Relaxed structures from a DFT study of SiH3Cl adsorbed on Si(100)-(2×1), with one Cl on each dimer atom

They can include metastable forms and reference structures, such as a clean host or a free molecule. Learned potentials proposed many of the starting structures, and made any amorphous part.

A slab (Cl9H19Si57), relaxed in r2SCAN+rVV10 with the first 32 atoms held:
85
Lattice="10.8715 0 0 0 10.8715 0 0 0 28" pbc="T T F"
H 0.805 0.805 5.004
H 6.24 0.804 5
H 1.913 1.913 5.004
H 7.35 1.914 5
H 3.523 3.523 5.004
H 8.958 3.522 5
H 4.63 4.63 5.004
H 10.068 4.632 5
H 0.804 6.24 5
H 6.241 6.241 5.004
H 7.348 7.348 5.004
H 1.914 7.35 5
H 3.522 8.958 5
H 8.959 8.959 5.004
H 4.632 10.068 5
H 10.066 10.066 5.004
Si 0 0 5.927
Si 5.436 0 5.927
Si 2.718 2.718 5.927
Si 8.154 2.718 5.927
Si 0 5.436 5.927
Si 5.436 5.436 5.927
Si 2.718 8.154 5.927
Si 8.154 8.154 5.927
Si 4.077 1.359 7.286
Si 9.513 1.359 7.286
Si 1.359 4.077 7.286
Si 6.795 4.077 7.286
Si 4.077 6.795 7.286
Si 9.513 6.795 7.286
Si 1.359 9.513 7.286
Si 6.795 9.513 7.286
Si 8.132 0.022 8.643
Si 5.458 2.696 8.642
Si 10.85 2.74 8.643
Si 8.175 5.415 8.642
Si 2.696 5.458 8.643
Si 0.022 8.132 8.642
Si 5.414 8.176 8.643
Si 2.74 10.85 8.643
Si 1.36 1.358 9.922
Si 4.078 4.077 9.922
Si 6.795 6.795 9.923
Si 9.513 9.511 9.922
Si 6.793 1.359 10.077
Si 9.512 4.077 10.077
Si 1.359 6.796 10.077
Si 4.077 9.513 10.078
Si 2.719 2.717 11.243
Si 5.437 5.436 11.245
Si 8.154 8.153 11.245
Si 0.001 10.869 11.243
Si 5.435 0 11.476
Si 8.152 2.719 11.473
Si -0.001 5.438 11.472
Si 2.718 8.155 11.475
Si 9.576 1.291 12.718
Si 4.011 1.425 12.728
Si 1.425 4.013 12.719
Si 6.73 4.143 12.728
Si 4.143 6.73 12.724
Si 9.447 6.86 12.726
Si 6.861 9.447 12.726
Si 1.294 9.578 12.729
Si 2.209 0.509 13.94
Si 0.498 2.218 13.926
Si 4.93 3.225 13.939
Si 3.219 4.935 13.936
Si 7.652 5.939 13.943
Si 5.94 7.649 13.939
Si 10.369 8.655 13.942
Si 8.659 10.368 13.939
Cl 2.692 0.025 15.884
Cl 5.427 2.73 15.876
Cl 10.846 2.731 15.85
Cl 2.706 5.434 15.865
Cl 8.153 5.445 15.877
Cl 5.437 8.149 15.872
Cl 10.865 8.155 15.875
Cl 8.163 10.869 15.873
H 2.801 2.9 17.86
H 0.956 1.716 18.91
Cl 0.682 4.592 18.87
Si 1.843 2.896 18.984
H 2.561 2.921 20.276

A slab (Cl9H19Si57), relaxed in r2SCAN+rVV10 with the first 32 atoms held:
85
Lattice="10.8715 0 0 0 10.8715 0 0 0 28" pbc="T T F"
H 0.805 0.805 5.004
H 6.24 0.804 5
H 1.913 1.913 5.004
H 7.35 1.914 5
H 3.523 3.523 5.004
H 8.958 3.522 5
H 4.63 4.63 5.004
H 10.068 4.632 5
H 0.804 6.24 5
H 6.241 6.241 5.004
H 7.348 7.348 5.004
H 1.914 7.35 5
H 3.522 8.958 5
H 8.959 8.959 5.004
H 4.632 10.068 5
H 10.066 10.066 5.004
Si 0 0 5.927
Si 5.436 0 5.927
Si 2.718 2.718 5.927
Si 8.154 2.718 5.927
Si 0 5.436 5.927
Si 5.436 5.436 5.927
Si 2.718 8.154 5.927
Si 8.154 8.154 5.927
Si 4.077 1.359 7.286
Si 9.513 1.359 7.286
Si 1.359 4.077 7.286
Si 6.795 4.077 7.286
Si 4.077 6.795 7.286
Si 9.513 6.795 7.286
Si 1.359 9.513 7.286
Si 6.795 9.513 7.286
Si 8.132 0.022 8.643
Si 5.458 2.696 8.642
Si 10.85 2.74 8.643
Si 8.176 5.414 8.642
Si 2.696 5.458 8.643
Si 0.022 8.132 8.642
Si 5.414 8.175 8.643
Si 2.74 10.85 8.642
Si 1.36 1.36 9.922
Si 4.077 4.076 9.922
Si 6.795 6.794 9.922
Si 9.514 9.513 9.922
Si 6.795 1.361 10.077
Si 9.513 4.078 10.078
Si 1.358 6.795 10.077
Si 4.076 9.513 10.076
Si 0.002 0 11.244
Si 2.718 2.718 11.245
Si 5.437 5.434 11.243
Si 8.155 8.153 11.243
Si 5.435 0.002 11.472
Si 8.154 2.72 11.475
Si -0.001 5.437 11.476
Si 2.716 8.155 11.473
Si 9.579 1.295 12.722
Si 4.011 1.425 12.726
Si 1.425 4.012 12.726
Si 6.729 4.143 12.729
Si 4.14 6.727 12.718
Si 9.446 6.862 12.728
Si 6.861 9.45 12.718
Si 1.294 9.579 12.727
Si 2.216 0.504 13.942
Si 0.503 2.215 13.938
Si 4.933 3.22 13.942
Si 3.223 4.933 13.938
Si 7.645 5.946 13.94
Si 5.933 7.655 13.926
Si 10.366 8.661 13.938
Si 8.655 10.372 13.934
Cl 2.716 0.011 15.877
Cl 8.143 0.004 15.862
Cl 0 2.714 15.871
Cl 5.428 2.72 15.876
Cl 2.727 5.434 15.873
Cl 8.127 5.463 15.884
Cl 5.41 8.169 15.851
Cl 10.862 8.168 15.876
H 8.23 8.374 17.868
Cl 6.134 10.113 18.843
H 6.359 7.233 18.916
Si 7.264 8.399 18.985
H 7.972 8.426 20.282

A slab (Cl9H19Si57), relaxed in r2SCAN+rVV10 with the first 32 atoms held:
85
Lattice="10.8715 0 0 0 10.8715 0 0 0 28" pbc="T T F"
H 0.805 0.805 5.004
H 6.24 0.804 5
H 1.913 1.913 5.004
H 7.35 1.914 5
H 3.523 3.523 5.004
H 8.958 3.522 5
H 4.63 4.63 5.004
H 10.068 4.632 5
H 0.804 6.24 5
H 6.241 6.241 5.004
H 7.348 7.348 5.004
H 1.914 7.35 5
H 3.522 8.958 5
H 8.959 8.959 5.004
H 4.632 10.068 5
H 10.066 10.066 5.004
Si 0 0 5.927
Si 5.436 0 5.927
Si 2.718 2.718 5.927
Si 8.154 2.718 5.927
Si 0 5.436 5.927
Si 5.436 5.436 5.927
Si 2.718 8.154 5.927
Si 8.154 8.154 5.927
Si 4.077 1.359 7.286
Si 9.513 1.359 7.286
Si 1.359 4.077 7.286
Si 6.795 4.077 7.286
Si 4.077 6.795 7.286
Si 9.513 6.795 7.286
Si 1.359 9.513 7.286
Si 6.795 9.513 7.286
Si 8.132 0.022 8.643
Si 5.458 2.696 8.643
Si 10.85 2.74 8.643
Si 8.175 5.414 8.643
Si 2.697 5.457 8.643
Si 0.022 8.132 8.643
Si 5.414 8.176 8.642
Si 2.74 10.85 8.643
Si 1.359 1.359 9.922
Si 4.077 4.077 9.923
Si 6.793 6.795 9.921
Si 9.512 9.513 9.922
Si 6.795 1.36 10.078
Si 9.513 4.077 10.077
Si 1.36 6.795 10.077
Si 4.077 9.513 10.077
Si 0 0.001 11.245
Si 2.718 2.718 11.245
Si 5.436 5.436 11.245
Si 8.152 8.154 11.242
Si 5.436 0.001 11.474
Si 8.153 2.719 11.474
Si 0.001 5.436 11.472
Si 2.719 8.154 11.474
Si 9.578 1.295 12.726
Si 4.012 1.426 12.726
Si 1.425 4.012 12.725
Si 6.73 4.143 12.726
Si 4.143 6.73 12.726
Si 9.446 6.861 12.72
Si 6.861 9.448 12.724
Si 1.295 9.579 12.724
Si 2.213 0.506 13.936
Si 0.503 2.217 13.94
Si 4.932 3.224 13.939
Si 3.22 4.934 13.94
Si 7.653 5.939 13.939
Si 5.942 7.65 13.936
Si 10.367 8.657 13.931
Si 8.658 10.369 13.937
Cl 2.704 0.002 15.874
Cl 0.01 2.715 15.875
Cl 5.428 2.725 15.875
Cl 2.711 5.428 15.872
Cl 8.153 5.446 15.873
Cl 5.446 8.146 15.873
Cl 10.848 8.138 15.865
Cl 8.166 10.861 15.874
H 2.936 8.127 17.711
H 1.163 9.361 18.82
Cl 0.899 6.486 18.93
Si 2.056 8.186 18.896
H 2.858 8.225 20.136

A slab (Cl9H19Si57), relaxed in r2SCAN+rVV10 with the first 32 atoms held:
85
Lattice="10.8715 0 0 0 10.8715 0 0 0 28" pbc="T T F"
H 0.805 0.805 5.004
H 6.24 0.804 5
H 1.913 1.913 5.004
H 7.35 1.914 5
H 3.523 3.523 5.004
H 8.958 3.522 5
H 4.63 4.63 5.004
H 10.068 4.632 5
H 0.804 6.24 5
H 6.241 6.241 5.004
H 7.348 7.348 5.004
H 1.914 7.35 5
H 3.522 8.958 5
H 8.959 8.959 5.004
H 4.632 10.068 5
H 10.066 10.066 5.004
Si 0 0 5.927
Si 5.436 0 5.927
Si 2.718 2.718 5.927
Si 8.154 2.718 5.927
Si 0 5.436 5.927
Si 5.436 5.436 5.927
Si 2.718 8.154 5.927
Si 8.154 8.154 5.927
Si 4.077 1.359 7.286
Si 9.513 1.359 7.286
Si 1.359 4.077 7.286
Si 6.795 4.077 7.286
Si 4.077 6.795 7.286
Si 9.513 6.795 7.286
Si 1.359 9.513 7.286
Si 6.795 9.513 7.286
Si 8.132 0.022 8.643
Si 5.458 2.696 8.643
Si 10.85 2.74 8.643
Si 8.176 5.414 8.643
Si 2.697 5.457 8.643
Si 0.022 8.132 8.643
Si 5.415 8.175 8.643
Si 2.74 10.85 8.643
Si 1.36 1.36 9.922
Si 4.078 4.077 9.923
Si 6.796 6.795 9.922
Si 9.513 9.513 9.922
Si 6.795 1.359 10.078
Si 9.513 4.077 10.077
Si 1.359 6.795 10.077
Si 4.078 9.513 10.077
Si 0 0.001 11.243
Si 2.719 2.718 11.245
Si 5.437 5.436 11.245
Si 8.154 8.154 11.245
Si 5.436 0 11.475
Si 8.154 2.718 11.475
Si 0.001 5.435 11.474
Si 2.719 8.153 11.473
Si 9.579 1.294 12.726
Si 4.012 1.424 12.726
Si 1.425 4.012 12.726
Si 6.729 4.142 12.726
Si 4.143 6.729 12.724
Si 9.448 6.86 12.725
Si 6.86 9.447 12.727
Si 1.294 9.579 12.722
Si 2.216 0.502 13.939
Si 0.506 2.213 13.937
Si 4.932 3.222 13.939
Si 3.222 4.933 13.939
Si 7.649 5.941 13.937
Si 5.937 7.651 13.94
Si 10.37 8.659 13.934
Si 8.658 10.368 13.939
Cl 2.709 0.004 15.874
Cl 0.012 2.712 15.873
Cl 5.429 2.725 15.875
Cl 2.732 5.441 15.872
Cl 8.15 5.449 15.875
Cl 5.44 8.144 15.876
Cl 0.018 8.176 15.867
Cl 8.166 10.859 15.877
H 0.011 5.28 17.673
Si 0.077 6.041 18.938
Cl 1.783 7.19 18.918
H 9.781 6.939 19.06
H 0.148 5.121 20.092
